Relaxed point defects in PbSn2O6 (P42/mnm)

Each is one defect in a periodic cell, named by the atoms that it adds and removes. Nearby atoms may have rearranged, and its site needn't be the most stable one. Unless it was free, the lattice is the bulk crystal's, which may come from another functional.

O in place of one Pb atom (O49Pb7Sn16, charge -2), loosely relaxed in r2SCAN:
72
Lattice="9.6687 0 0 0 9.6687 0 0 0 9.7923" pbc="T T T"
O 6.344 1.523 0.002
O 8.104 3.384 0.031
Pb 4.761 4.852 0.021
O 6.313 6.31 0.008
O 8.098 8.171 0.004
Pb 4.856 9.632 0.003
Sn 2.334 2.36 1.631
Sn 2.374 7.29 1.631
Sn 7.293 7.294 1.6
O 3.795 0.91 1.659
Sn 7.26 2.392 1.674
O 0.905 3.822 1.709
O 5.754 3.832 1.668
O 3.837 5.759 1.729
O 8.734 5.791 1.69
O 1.03 8.71 1.724
O 5.799 8.75 1.731
O 8.607 1.022 1.942
O 1.477 1.437 3.214
O 6.15 1.552 3.249
O 3.373 3.346 3.165
O 1.494 6.215 3.208
O 6.309 6.281 3.18
O 3.456 8.142 3.219
O 8.224 8.142 3.228
Sn 0.013 9.611 3.163
Sn 4.806 0.007 3.266
O 8.1 3.485 3.255
Sn 4.874 4.796 3.253
Sn 9.639 4.842 3.265
O 0.928 8.727 4.849
O 3.921 0.877 4.924
Pb 7.302 2.339 4.915
Pb 2.423 2.427 4.863
O 0.845 3.887 4.885
O 5.754 3.896 4.924
O 3.97 5.698 4.88
O 8.788 5.762 4.919
Pb 2.435 7.218 4.877
Pb 7.242 7.255 4.903
O 5.779 8.82 4.894
O 8.824 0.844 4.954
O 1.49 1.449 6.532
Sn 0.002 4.83 6.525
Sn 4.859 4.84 6.528
Sn 0.113 9.556 6.549
Sn 4.845 9.648 6.541
O 3.389 3.371 6.558
O 8.189 3.38 6.621
O 1.519 6.211 6.552
O 6.32 6.296 6.623
O 3.47 8.123 6.555
O 8.185 8.247 6.611
O 6.372 1.402 6.669
O 1.043 8.64 7.997
O 3.858 0.939 8.094
Sn 2.408 2.405 8.078
O 5.727 3.849 8.113
O 0.964 3.876 8.065
O 3.843 5.741 8.076
O 8.723 5.778 8.085
Sn 2.41 7.253 8.144
O 5.775 8.695 8.092
O 9.002 1.17 8.183
Sn 7.234 2.476 8.211
Sn 7.298 7.283 8.215
O 9.604 0.856 9.439
O 1.249 1.609 9.632
O 3.229 3.213 9.784
Pb 0.017 4.841 9.789
O 1.605 6.254 9.786
O 3.408 8.056 9.783

O in place of one Pb atom (O49Pb7Sn16, charge +1, atomic moments summing to 2.5 μB), loosely relaxed in r2SCAN:
72
Lattice="9.6687 0 0 0 9.6687 0 0 0 9.7923" pbc="T T T"
O 6.394 1.466 0.01
O 8.095 3.365 0.024
Pb 4.754 4.884 0.009
O 1.572 6.268 0.002
O 6.358 6.338 0.003
O 3.326 8.109 0.003
Pb 4.829 9.629 0.003
O 8.102 8.23 0.053
Sn 7.161 2.459 1.64
Sn 2.376 7.247 1.627
Sn 7.259 7.237 1.644
O 3.832 0.941 1.669
Sn 2.405 2.409 1.67
O 0.929 3.814 1.695
O 5.71 3.869 1.67
O 3.851 5.779 1.724
O 8.732 5.781 1.699
O 0.95 8.711 1.668
O 5.779 8.708 1.712
O 8.79 1.185 1.854
O 1.482 1.404 3.182
O 6.257 1.465 3.208
O 8.199 3.341 3.198
O 3.37 3.368 3.205
O 1.475 6.248 3.208
O 6.315 6.269 3.204
O 3.345 8.217 3.189
O 8.191 8.221 3.201
Sn 0.033 9.594 3.241
Sn 4.849 4.824 3.273
Sn 9.666 4.821 3.262
Sn 4.812 9.66 3.264
O 3.971 0.913 4.915
O 8.828 0.878 4.914
Pb 2.42 2.403 4.876
Pb 7.267 2.353 4.925
O 0.87 3.894 4.892
O 5.769 3.909 4.91
O 3.989 5.739 4.898
O 8.752 5.713 4.898
Pb 2.447 7.213 4.892
Pb 7.243 7.247 4.909
O 0.924 8.709 4.873
O 5.721 8.755 4.898
O 3.396 3.393 6.535
Sn 4.869 4.85 6.529
Sn 9.66 4.825 6.525
Sn 0.084 9.589 6.508
Sn 4.842 9.642 6.547
O 1.504 1.417 6.558
O 8.211 3.331 6.638
O 1.46 6.279 6.578
O 6.337 6.286 6.626
O 3.374 8.194 6.595
O 8.181 8.272 6.605
O 6.4 1.369 6.677
O 3.869 0.955 8.102
Sn 2.449 2.449 8.056
O 5.702 3.849 8.131
O 0.965 3.872 8.067
O 3.847 5.762 8.077
O 8.725 5.786 8.098
O 0.896 8.596 8.058
O 5.775 8.672 8.115
O 9.036 1.116 8.227
Sn 7.203 2.483 8.21
Sn 2.405 7.24 8.166
Sn 7.304 7.273 8.187
O 0.126 0.679 9.35
O 1.23 1.555 9.603
O 3.214 3.22 9.784
Pb 0.011 4.821 9.788

O in place of one Pb atom (O49Pb7Sn16, charge -1, atomic moments summing to 0.9 μB), loosely relaxed in r2SCAN:
72
Lattice="9.6687 0 0 0 9.6687 0 0 0 9.7923" pbc="T T T"
O 6.332 1.53 0.004
O 8.115 3.371 0.025
Pb 0.006 4.865 0
Pb 4.749 4.872 0.019
O 6.315 6.308 0.005
Pb 4.843 9.636 0.002
Sn 2.371 7.294 1.632
Sn 7.29 7.296 1.59
O 3.811 0.927 1.676
Sn 2.377 2.396 1.672
Sn 7.243 2.414 1.662
O 0.911 3.819 1.696
O 5.738 3.835 1.673
O 3.826 5.76 1.732
O 8.721 5.78 1.703
O 1.029 8.724 1.699
O 5.789 8.741 1.718
O 8.647 1.016 1.794
Sn 0.023 9.613 3.14
O 1.462 1.455 3.21
O 6.231 1.492 3.233
O 3.382 3.363 3.197
O 8.141 3.427 3.242
O 1.482 6.226 3.208
O 6.314 6.291 3.176
O 3.443 8.149 3.219
O 8.208 8.181 3.213
Sn 4.875 4.817 3.259
Sn 9.648 4.83 3.266
Sn 4.817 9.664 3.269
O 0.934 8.728 4.829
O 3.947 0.904 4.919
O 8.828 0.851 4.912
Pb 7.294 2.346 4.924
Pb 2.418 2.419 4.875
O 0.858 3.896 4.893
O 5.765 3.904 4.925
O 3.977 5.712 4.886
O 8.766 5.733 4.917
Pb 2.436 7.213 4.88
Pb 7.247 7.257 4.899
O 5.763 8.803 4.902
O 1.461 1.457 6.549
Sn 0.002 4.825 6.531
Sn 4.856 4.854 6.53
Sn 0.112 9.55 6.506
Sn 4.84 9.647 6.543
O 8.223 3.327 6.646
O 3.385 3.381 6.554
O 1.49 6.24 6.562
O 6.322 6.304 6.622
O 3.431 8.153 6.561
O 8.185 8.263 6.605
O 6.388 1.391 6.68
O 1.013 8.668 8.011
O 3.845 0.948 8.094
Sn 2.414 2.425 8.073
O 0.959 3.869 8.083
O 5.71 3.858 8.116
O 3.83 5.752 8.073
O 8.71 5.77 8.079
Sn 2.399 7.266 8.148
O 5.766 8.698 8.096
Sn 7.204 2.49 8.221
Sn 7.293 7.288 8.21
O 9.015 1.11 8.288
O 0.034 0.718 9.461
O 1.235 1.546 9.651
O 3.211 3.204 9.789
O 1.595 6.27 9.785
O 3.388 8.073 9.782
O 8.119 8.158 9.79

O in place of one Sn atom (O49Pb8Sn15, charge -2), loosely relaxed in r2SCAN:
72
Lattice="9.6687 0 0 0 9.6687 0 0 0 9.7923" pbc="T T T"
O 1.514 1.563 0.011
O 6.311 1.569 0.022
O 3.32 3.317 0.018
Pb 0.022 4.832 0.001
Pb 4.843 9.661 0
O 8.192 3.263 0.067
Pb 0.141 9.559 0.056
Sn 7.226 7.24 1.561
Sn 2.435 7.251 1.62
O 1.058 8.657 1.622
O 8.363 0.637 1.665
O 3.906 0.962 1.68
Sn 2.421 2.417 1.672
Sn 7.172 2.448 1.68
O 0.969 3.91 1.684
O 5.814 3.957 1.705
O 3.927 5.823 1.683
O 8.705 5.811 1.696
O 5.816 8.729 1.697
O 8.672 0.082 2.956
O 8.27 8.302 3.049
O 1.47 1.506 3.158
O 6.211 1.531 3.233
O 3.414 3.406 3.219
O 8.223 3.365 3.172
O 1.527 6.226 3.181
O 6.342 6.341 3.193
O 3.466 8.15 3.19
Sn 4.814 0.012 3.264
Sn 0.015 4.836 3.253
Sn 4.819 4.873 3.285
O 3.926 0.868 4.912
Pb 2.293 2.321 4.856
Pb 7.315 2.385 4.936
O 0.849 3.947 4.912
O 5.809 3.965 4.881
O 3.959 5.791 4.91
O 8.784 5.79 4.871
Pb 2.35 7.329 4.881
Pb 7.278 7.305 4.893
O 5.81 8.844 4.89
O 0.873 8.719 4.984
O 8.878 1.123 5.132
Sn 4.837 0.018 6.543
O 3.372 3.35 6.54
Sn 4.851 4.799 6.508
Sn -0.001 4.851 6.539
Sn 0.034 9.661 6.529
O 1.511 6.223 6.603
O 6.307 6.289 6.575
O 3.461 8.172 6.604
O 8.192 8.22 6.596
O 1.534 1.42 6.659
O 6.269 1.487 6.65
O 8.154 3.477 6.672
O 3.885 0.961 8.121
O 0.946 3.856 8.093
O 5.804 3.861 8.115
O 3.9 5.749 8.068
O 8.732 5.811 8.113
Sn 2.459 7.219 8.127
Sn 7.252 7.249 8.131
O 0.994 8.649 8.083
O 5.825 8.735 8.097
O 8.752 0.906 8.199
Sn 2.439 2.436 8.159
Sn 7.301 2.386 8.191
O 6.328 6.344 9.749
O 3.407 8.083 9.75
Pb 4.816 4.826 9.78
O 1.603 6.273 9.757
O 8.157 8.108 9.753

O in place of one Sn atom (O49Pb8Sn15, charge -1, atomic moments summing to 0.9 μB), loosely relaxed in r2SCAN:
72
Lattice="9.6687 0 0 0 9.6687 0 0 0 9.7923" pbc="T T T"
O 1.504 1.567 0.012
O 3.317 3.312 0.011
Pb 0.025 4.845 0.006
O 6.377 1.524 0.058
O 8.203 3.258 0.076
Sn 7.214 7.241 1.552
Sn 2.435 7.258 1.616
O 1.035 8.662 1.573
O 3.911 0.972 1.681
Sn 2.427 2.432 1.669
Sn 7.178 2.482 1.693
O 0.965 3.921 1.685
O 5.814 3.971 1.718
O 3.93 5.838 1.683
O 8.703 5.842 1.71
O 5.803 8.714 1.691
O 8.467 0.633 1.779
O 8.881 9.649 2.923
O 8.207 8.42 3.073
O 1.47 1.528 3.158
O 6.265 1.49 3.224
O 3.422 3.421 3.207
O 8.222 3.38 3.188
O 1.502 6.265 3.177
O 6.356 6.369 3.204
O 3.436 8.177 3.181
Sn 4.823 0.005 3.26
Sn 0.017 4.849 3.256
Sn 4.811 4.887 3.282
Pb 2.32 2.335 4.846
O 3.956 0.874 4.908
Pb 7.277 2.421 4.946
O 0.852 3.954 4.905
O 5.798 3.981 4.886
O 3.968 5.798 4.913
O 8.769 5.786 4.883
Pb 2.366 7.325 4.883
O 5.802 8.803 4.889
Pb 7.224 7.237 4.958
O 0.879 8.713 4.959
O 8.75 1.019 5.064
Sn 4.844 0.013 6.544
O 3.36 3.344 6.54
Sn 0.014 4.847 6.544
Sn 4.825 4.786 6.525
Sn 0.027 9.644 6.483
O 1.476 1.453 6.624
O 1.512 6.229 6.598
O 6.281 6.264 6.626
O 3.461 8.175 6.604
O 8.185 8.2 6.598
O 6.274 1.484 6.657
O 8.193 3.432 6.669
O 0.999 8.652 8.034
O 3.876 0.967 8.113
O 5.8 3.839 8.122
O 0.953 3.868 8.103
O 3.886 5.737 8.079
O 8.724 5.804 8.115
Sn 2.462 7.217 8.123
O 5.823 8.738 8.106
O 8.758 0.892 8.167
Sn 2.42 2.429 8.151
Sn 7.303 2.381 8.201
Sn 7.247 7.251 8.154
O 3.388 8.1 9.747
Pb 4.83 0.003 9.791
Pb 4.815 4.818 9.783
O 1.589 6.297 9.759
O 6.33 6.332 9.755
O 8.147 8.137 9.765
Pb 0.159 9.552 9.767

O in place of one Sn atom (O49Pb8Sn15, charge +1, atomic moments summing to 2.5 μB), loosely relaxed in r2SCAN:
72
Lattice="9.6687 0 0 0 9.6687 0 0 0 9.7923" pbc="T T T"
O 6.353 1.542 0.028
O 8.215 3.237 0.062
Sn 7.203 7.219 1.536
Sn 2.453 2.431 1.604
Sn 2.435 7.283 1.622
O 1.125 8.822 1.645
O 8.417 0.597 1.717
O 3.869 0.951 1.7
Sn 7.159 2.489 1.665
O 0.973 3.875 1.705
O 5.804 3.984 1.734
O 3.893 5.815 1.665
O 8.693 5.805 1.706
O 5.82 8.732 1.674
O 8.862 9.621 2.852
O 8.241 8.404 3.032
O 1.289 1.585 3.145
O 6.258 1.511 3.216
O 8.273 3.312 3.179
O 3.394 3.38 3.192
Sn 0.028 4.858 3.248
O 1.477 6.303 3.172
O 6.356 6.39 3.205
O 3.452 8.167 3.188
Sn 4.844 9.659 3.249
Sn 4.781 4.934 3.269
O 3.927 0.868 4.883
Pb 2.437 2.421 4.888
Pb 7.229 2.517 4.899
O 0.876 3.922 4.878
O 5.741 4.023 4.865
O 8.765 5.75 4.872
O 3.907 5.785 4.905
Pb 2.35 7.357 4.88
O 0.903 8.838 4.909
O 5.8 8.806 4.88
Pb 7.248 7.253 4.953
O 8.439 0.743 5.141
Sn 0.023 4.844 6.532
Sn 4.828 4.844 6.526
Sn 0.089 9.619 6.534
Sn 4.851 9.661 6.53
O 1.439 1.513 6.573
O 6.323 1.464 6.587
O 3.402 3.363 6.571
O 8.241 3.371 6.604
O 1.474 6.28 6.584
O 6.279 6.301 6.605
O 3.448 8.173 6.595
O 8.259 8.155 6.603
O 3.883 0.966 8.08
Sn 2.418 2.425 8.138
O 0.979 3.894 8.098
O 5.839 3.862 8.084
O 3.878 5.742 8.091
O 8.691 5.749 8.1
Sn 2.467 7.209 8.133
Sn 7.265 7.245 8.147
O 1.055 8.689 8.075
O 5.851 8.751 8.091
O 8.765 0.884 8.152
Sn 7.31 2.383 8.172
O 6.32 6.343 9.741
Pb 4.83 0.003 9.772
O 1.496 1.576 9.78
O 3.349 3.3 9.775
Pb 0.018 4.839 9.791
Pb 4.838 4.81 9.768
O 1.532 6.353 9.783
O 3.387 8.104 9.754
O 8.199 8.091 9.769
Pb 0.143 9.563 9.784

Pb in place of one O atom (O47Pb9Sn16, charge +4), loosely relaxed in r2SCAN:
72
Lattice="9.6687 0 0 0 9.6687 0 0 0 9.7923" pbc="T T T"
Pb 9.662 0.004 0.005
O 6.363 1.565 0.043
O 3.467 8.109 0.041
O 8.17 8.146 0.047
O 1.508 1.567 0.058
Sn 2.587 2.613 1.477
Sn 7.291 2.608 1.581
Sn 7.293 7.092 1.596
Sn 2.407 7.197 1.586
O 0.965 8.657 1.616
O 3.79 0.941 1.674
O 1.005 3.825 1.725
O 5.766 3.928 1.678
O 3.807 5.707 1.687
O 8.725 5.666 1.654
O 8.667 0.982 1.813
O 6.061 8.889 1.886
Sn 4.696 0.054 3.249
Pb 1.246 0.362 3.218
O 6.299 1.558 3.215
O 3.438 3.258 3.201
O 8.241 3.422 3.197
O 1.496 6.283 3.193
O 6.209 6.325 3.174
O 8.342 7.895 3.22
O 3.219 8.332 3.184
Sn 7.66 0.053 3.314
Sn 0.061 4.852 3.252
Sn 4.808 4.852 3.25
O 6.019 8.96 4.707
O 8.701 0.923 4.818
O 3.865 0.869 4.899
O 0.935 3.924 4.888
O 5.75 4.041 4.9
O 8.763 5.589 4.918
O 3.866 5.655 4.893
Pb 7.229 7.023 4.938
Pb 2.402 7.198 4.931
O 0.932 8.748 4.918
Pb 2.553 2.603 5.017
Pb 7.348 2.692 4.986
Sn 4.912 0.038 6.518
O 1.448 1.486 6.511
O 6.292 1.561 6.536
O 3.531 8.171 6.524
O 8.236 8.17 6.511
Sn 0.001 9.646 6.507
Sn 0.072 4.859 6.58
Sn 4.84 4.872 6.571
O 1.464 6.348 6.631
O 6.231 6.374 6.638
O 3.484 3.342 6.688
O 8.325 3.372 6.686
O 3.869 0.889 8.086
O 8.693 0.906 8.084
Sn 2.402 2.32 8.144
O 1.048 3.874 8.087
O 5.884 3.949 8.094
O 3.866 5.816 8.085
O 8.723 5.803 8.104
Sn 2.491 7.339 8.146
O 1.044 8.796 8.086
O 5.923 8.814 8.069
Sn 7.255 2.405 8.164
Sn 7.327 7.306 8.151
O 3.436 3.314 9.65
O 8.246 3.297 9.748
Pb 0.081 4.827 9.744
Pb 4.863 4.905 9.737
O 1.549 6.375 9.735
Pb 4.918 0.001 9.772
O 6.298 6.461 9.764

Sn in place of one O atom (O47Pb8Sn17, charge +2), loosely relaxed in r2SCAN:
72
Lattice="9.6687 0 0 0 9.6687 0 0 0 9.7923" pbc="T T T"
O 6.322 1.581 -0.001
Sn 0.192 1.824 0.014
O 8.293 3.213 0.001
O 8.788 1.089 1.648
O 0.912 3.837 1.613
O 3.848 0.957 1.695
Sn 7.178 2.4 1.693
Sn 2.537 2.502 1.735
O 5.784 3.861 1.71
O 3.891 5.709 1.68
O 8.705 5.853 1.696
Sn 7.119 7.228 1.653
Sn 2.589 7.25 1.716
O 5.715 8.713 1.713
O 1.234 8.723 1.97
O 8.211 8.267 3.113
O 6.293 1.438 3.226
O 1.448 1.554 3.186
O 8.188 3.415 3.182
O 1.52 6.208 3.169
Sn 0.037 0.024 3.254
O 3.422 3.421 3.254
Sn 9.66 4.843 3.26
Sn 4.882 4.867 3.296
O 6.319 6.307 3.252
O 3.529 8.101 3.299
Sn 4.827 9.667 3.29
O 3.901 0.901 4.896
O 8.807 0.927 4.893
Pb 2.404 2.438 4.891
Pb 7.287 2.43 4.894
O 0.866 3.926 4.891
O 5.779 3.929 4.893
O 3.929 5.709 4.893
O 8.812 5.794 4.896
Pb 2.365 7.211 4.893
Pb 7.351 7.362 4.895
O 0.897 8.781 4.894
O 5.818 8.836 4.892
Sn 0.035 0.03 6.533
O 3.423 3.422 6.529
Sn 9.665 4.839 6.527
Sn 4.884 4.867 6.489
O 6.318 6.309 6.537
O 3.538 8.094 6.486
Sn 4.828 9.666 6.499
O 6.299 1.434 6.565
O 1.442 1.565 6.601
O 8.197 3.406 6.607
O 1.522 6.205 6.62
O 8.209 8.271 6.677
O 1.241 8.728 7.804
Sn 2.539 2.505 8.049
O 3.846 0.957 8.094
Sn 7.184 2.398 8.099
O 5.786 3.859 8.075
O 3.894 5.709 8.105
O 8.705 5.846 8.09
Sn 7.119 7.226 8.137
Sn 2.592 7.251 8.069
O 5.716 8.713 8.076
O 8.796 1.088 8.156
O 0.922 3.84 8.175
Pb 4.861 0.007 9.79
O 3.29 3.234 9.789
Pb 4.848 4.762 9.788
Pb 9.657 5.039 9.79
O 6.319 6.229 9.791
O 1.479 6.559 9.788
O 3.388 8.119 9.79
O 7.803 8.158 9.789
Pb 0.22 8.662 9.781

Sn in place of one O atom (O47Pb8Sn17, charge +4), loosely relaxed in r2SCAN:
72
Lattice="9.6687 0 0 0 9.6687 0 0 0 9.7923" pbc="T T T"
O 6.302 1.519 0.036
O 3.233 8.213 0.049
O 1.602 1.533 0.058
O 8.216 8.182 0.052
Sn 2.536 2.667 1.509
O 8.811 1.134 1.646
Sn 7.241 2.514 1.599
Sn 2.388 7.161 1.604
Sn 7.224 7.155 1.572
O 5.793 8.656 1.616
O 5.703 3.843 1.692
O 0.927 3.855 1.711
O 3.847 5.758 1.661
O 8.707 5.773 1.681
O 3.776 0.917 1.877
O 1.007 8.884 1.911
O 6.579 1.323 3.193
O 3.36 3.419 3.188
O 8.157 3.423 3.204
Sn 4.826 4.87 3.245
O 1.434 6.299 3.189
O 6.242 6.297 3.175
O 8.031 8.097 3.202
O 3.359 8.248 3.207
Sn 9.082 0.031 3.262
Sn 2.239 0.285 3.308
Sn 9.621 4.848 3.252
Sn 5.164 9.58 3.257
O 3.875 0.795 4.724
O 0.96 8.917 4.705
O 8.805 1.038 4.937
Pb 7.224 2.534 4.936
O 0.859 3.99 4.892
O 5.671 3.958 4.89
O 3.913 5.716 4.898
O 8.774 5.739 4.9
Pb 7.183 7.098 4.95
O 5.789 8.722 4.945
Pb 2.46 2.644 4.961
Pb 2.327 7.095 4.955
Sn 0.015 0.046 6.532
O 1.517 1.454 6.53
O 6.227 1.469 6.54
O 3.305 8.215 6.532
O 8.267 8.222 6.512
Sn 4.805 9.635 6.521
O 3.398 3.402 6.635
O 8.185 3.375 6.624
Sn 9.615 4.831 6.566
Sn 4.836 4.875 6.564
O 1.388 6.305 6.648
O 6.286 6.312 6.663
O 3.838 0.923 8.071
O 8.706 0.972 8.094
Sn 2.392 2.389 8.137
Sn 7.195 2.38 8.148
O 0.945 3.854 8.094
O 5.781 3.873 8.077
O 3.859 5.843 8.1
O 8.702 5.827 8.099
Sn 7.327 7.351 8.148
O 5.8 8.729 8.081
O 0.988 8.78 8.086
Sn 2.406 7.286 8.167
O 3.394 3.357 9.674
Pb 4.896 4.885 9.739
O 6.379 6.382 9.722
Pb 0.046 0.047 9.78
O 8.098 3.342 9.751
Pb 9.632 4.827 9.759
O 1.437 6.4 9.785
Pb 4.806 9.664 9.761

Sn in place of one O atom (O47Pb8Sn17, charge +6), loosely relaxed in r2SCAN:
72
Lattice="9.6687 0 0 0 9.6687 0 0 0 9.7923" pbc="T T T"
Sn 0.043 2.306 0.002
O 3.304 3.156 -0.001
O 8.955 1.037 1.408
O 0.888 3.632 1.39
O 3.905 0.94 1.707
Sn 7.081 2.381 1.687
O 5.641 3.782 1.726
O 3.874 5.694 1.662
Sn 2.568 7.232 1.686
Sn 7.143 7.246 1.684
O 5.71 8.661 1.692
Sn 2.728 2.552 1.812
O 8.704 5.838 1.775
O 1.191 8.818 1.762
O 1.488 1.557 3.112
O 8.227 3.305 3.115
O 1.486 6.164 3.114
O 8.248 8.324 3.096
O 6.383 1.316 3.219
Sn 0.067 0.062 3.251
Sn 9.627 4.794 3.284
Sn 4.891 4.903 3.316
O 6.369 6.29 3.256
O 3.388 8.151 3.267
Sn 4.83 9.602 3.298
O 3.353 3.537 3.362
O 3.961 0.921 4.894
O 8.89 0.986 4.894
Pb 2.37 2.361 4.891
Pb 7.274 2.399 4.894
O 0.816 3.859 4.893
O 5.794 3.92 4.894
O 4.004 5.824 4.895
O 8.806 5.775 4.892
Pb 2.332 7.154 4.893
Pb 7.388 7.373 4.895
O 5.777 8.743 4.893
O 0.926 8.791 4.891
O 3.352 3.535 6.427
Sn 0.069 0.062 6.534
Sn 9.625 4.796 6.5
Sn 4.891 4.901 6.473
O 6.369 6.29 6.532
O 3.388 8.152 6.519
Sn 4.831 9.602 6.49
O 6.385 1.315 6.57
O 1.487 1.56 6.673
O 8.23 3.303 6.674
O 1.482 6.165 6.672
O 8.25 8.324 6.693
Sn 2.728 2.551 7.979
O 8.702 5.833 8.014
O 1.196 8.816 8.017
O 3.905 0.94 8.081
Sn 7.083 2.38 8.104
O 5.64 3.78 8.064
O 3.873 5.691 8.126
Sn 2.57 7.228 8.099
Sn 7.143 7.245 8.104
O 5.71 8.661 8.096
O 8.96 1.032 8.385
O 0.89 3.623 8.406
O 6.373 1.487 9.791
O 8.058 3.413 9.791
Pb 4.887 4.821 9.79
Pb 9.533 5.241 9.79
O 6.449 6.236 9.79
O 1.356 6.696 9.788
O 3.37 8.098 9.789
O 7.996 8.095 9.79
Pb 0.167 8.868 9.783
Pb 4.844 9.635 9.79

Sn in place of one O atom (O47Pb8Sn17, charge +3, atomic moments summing to 0.9 μB), loosely relaxed in r2SCAN:
72
Lattice="9.6687 0 0 0 9.6687 0 0 0 9.7923" pbc="T T T"
Sn 0.191 1.921 0.012
O 8.262 3.24 0
O 8.798 1.057 1.598
O 0.893 3.808 1.568
O 3.852 0.943 1.697
Sn 7.178 2.383 1.687
Sn 2.57 2.508 1.742
O 5.792 3.86 1.717
O 3.898 5.704 1.665
O 8.709 5.861 1.712
Sn 2.592 7.233 1.704
Sn 7.13 7.235 1.665
O 5.717 8.699 1.701
O 1.206 8.746 1.898
O 8.219 8.276 3.116
O 6.305 1.417 3.222
O 1.449 1.551 3.172
O 8.208 3.38 3.173
O 1.507 6.213 3.151
Sn 0.023 0.047 3.254
O 3.419 3.431 3.267
Sn 9.663 4.822 3.257
Sn 4.881 4.871 3.296
O 6.319 6.31 3.253
O 3.48 8.124 3.284
Sn 4.83 9.654 3.291
O 3.909 0.897 4.896
O 8.804 0.939 4.892
Pb 2.407 2.424 4.892
Pb 7.272 2.429 4.894
O 0.881 3.926 4.892
O 5.78 3.936 4.893
O 3.931 5.725 4.893
O 8.818 5.782 4.894
Pb 2.352 7.199 4.894
Pb 7.356 7.351 4.895
O 0.897 8.788 4.894
O 5.807 8.811 4.894
Sn 0.02 0.052 6.533
O 3.421 3.429 6.519
Sn 9.666 4.82 6.529
Sn 4.882 4.871 6.49
O 6.318 6.312 6.535
O 3.486 8.119 6.503
Sn 4.832 9.653 6.5
O 6.313 1.411 6.569
O 1.441 1.562 6.614
O 8.215 3.373 6.614
O 1.511 6.209 6.638
O 8.219 8.279 6.674
O 1.21 8.747 7.878
Sn 2.569 2.508 8.043
O 3.85 0.943 8.091
Sn 7.182 2.383 8.103
O 5.797 3.862 8.069
O 3.901 5.703 8.121
O 8.707 5.856 8.074
Sn 2.595 7.233 8.082
Sn 7.129 7.234 8.124
O 5.716 8.698 8.09
O 8.805 1.057 8.201
O 0.895 3.805 8.22
Pb 4.852 0.007 9.791
O 6.312 1.58 9.791
O 3.309 3.232 9.789
Pb 4.886 4.762 9.789
Pb 9.616 5.062 9.789
O 6.367 6.25 9.791
O 1.422 6.604 9.788
O 3.374 8.116 9.79
O 7.876 8.166 9.79
Pb 0.223 8.688 9.782

Sn in place of one O atom (O47Pb8Sn17, charge +5, atomic moments summing to 0.8 μB), loosely relaxed in r2SCAN:
72
Lattice="9.6687 0 0 0 9.6687 0 0 0 9.7923" pbc="T T T"
Sn 0.159 2.236 0.003
O 0.88 3.709 1.437
O 8.893 1.036 1.457
O 3.896 0.941 1.708
Sn 7.122 2.369 1.68
O 5.694 3.8 1.724
O 3.886 5.705 1.658
Sn 2.56 7.229 1.684
Sn 7.151 7.245 1.683
O 5.72 8.667 1.686
Sn 2.679 2.531 1.778
O 8.693 5.836 1.776
O 1.163 8.794 1.788
O 1.473 1.554 3.123
O 8.228 3.31 3.134
O 1.49 6.177 3.124
O 8.231 8.314 3.113
O 6.367 1.335 3.218
Sn 0.041 0.065 3.253
O 3.367 3.502 3.326
Sn 9.647 4.783 3.271
Sn 4.885 4.891 3.307
O 6.351 6.295 3.253
O 3.394 8.156 3.261
Sn 4.837 9.607 3.293
O 3.959 0.913 4.895
O 8.868 0.987 4.893
Pb 2.384 2.363 4.894
Pb 7.264 2.41 4.893
O 0.846 3.867 4.893
O 5.78 3.923 4.894
O 3.981 5.798 4.894
O 8.816 5.755 4.895
Pb 2.336 7.171 4.894
Pb 7.381 7.343 4.894
O 5.777 8.742 4.893
O 0.912 8.794 4.893
Sn 0.041 0.067 6.531
O 3.366 3.503 6.461
Sn 9.647 4.781 6.516
Sn 4.885 4.891 6.48
O 6.351 6.295 6.535
O 3.395 8.156 6.527
Sn 4.839 9.607 6.495
O 6.374 1.331 6.57
O 1.468 1.559 6.664
O 8.229 3.307 6.654
O 1.492 6.173 6.664
O 8.232 8.314 6.676
Sn 2.679 2.53 8.007
O 8.693 5.833 8.012
O 1.164 8.791 7.993
O 3.899 0.942 8.079
Sn 7.124 2.367 8.11
O 5.695 3.799 8.063
O 3.889 5.706 8.129
Sn 2.562 7.227 8.103
Sn 7.151 7.244 8.105
O 5.72 8.666 8.103
O 8.896 1.034 8.335
O 0.879 3.701 8.356
O 6.351 1.508 9.791
O 3.314 3.196 9.789
O 8.139 3.352 9.791
Pb 4.901 4.806 9.79
Pb 9.529 5.221 9.791
O 6.446 6.243 9.79
O 1.354 6.694 9.789
O 3.353 8.119 9.79
O 8.03 8.077 9.79
Pb 0.183 8.919 9.787
Pb 4.839 9.648 9.79
